Computed properties of Co3Cd2B2 (Cmmm)

This crystal was derived from Co3Al2B2 (Cmmm; itself a constructed crystal) by replacing Al by Cd.

Method
We optimised the atoms and lattice with plane-wave r2SCAN, keeping the symmetry. For comparison we relaxed it with the hybrid HSE06 and PBEsol.

Computing times, on virtual CPUs of a shared AMD EPYC server
Method | k-points | One run
r2SCAN | 14×13×13 | 2.2 min on 4 CPUs
PBEsol | 14×13×13 | 2.4 min on 2 CPUs
r2SCAN+rVV10 | 14×13×13 | 90 s on 4 CPUs
HSE06 | 11×11×11 | 3.7 min on 16 CPUs
HSEsol | 11×11×11 | 2.1 min on 16 CPUs
One run is the wall time to compute the 7-atom cell from scratch, at fixed geometry with those k-points, plus any analysis of its bands, orbitals and charges, which differs between methods.

A machine-learned potential finds that this structure, once disturbed, distorts and gains at least 7 meV per atom. r2SCAN tends to overstate a metal's moments. HSE06 tends to make a metal's bands too wide and its moments too large, so a GGA is often nearer to measurement. The density of states is a broadened average over interpolated bands, and can be 20% or more from the value at the Fermi level itself. Bulk Co3Cd2B2 was computed with parallel spins. At its relaxed geometry under PBEsol, the lower of two antiparallel starts ends within 15 meV per magnetic atom, so the true order is left open. That test may not hold for r2SCAN, which finds much larger moments.

Structure
The crystal is orthorhombic, Cmmm (No. 65), with a = 2.956 Å, b = 19.965 Å, c = 2.814 Å. Its sites are B 4j (0, 0.2747, 1/2); Cd 4j (0, 0.4049, 1/2); Co 2a (0, 0, 0), 4i (0, 0.1973, 0).

Properties
Property | Method and value
Formation energy (eV/atom) | r2SCAN gives 0.042, HSE06 gives 0.014, PBEsol gives −0.027
Spin moment per atom (μB) | r2SCAN gives 0.57, HSE06 gives 0.58, PBEsol gives 0.19
Volume per atom (Å³) | r2SCAN gives 11.86, HSE06 gives 12.16, PBEsol gives 11.28
Bulk modulus (GPa) | PBEsol gives 159
Density of states at E_F (states/eV per atom) | r2SCAN gives 0.29, HSE06 gives 0.23, PBEsol gives 0.78

It has no band gap in r2SCAN, and the states at the Fermi level are mainly Co d. It has none in HSE06 or HSEsol either.

Stability
At 0 K, r2SCAN finds no imaginary vibration at the zone centre, though the machine-learned potential PET-OMat-S finds it unstable, with imaginary vibration in a supercell of 28 atoms (down to 58i cm⁻¹). In r2SCAN it is unstable against its elements.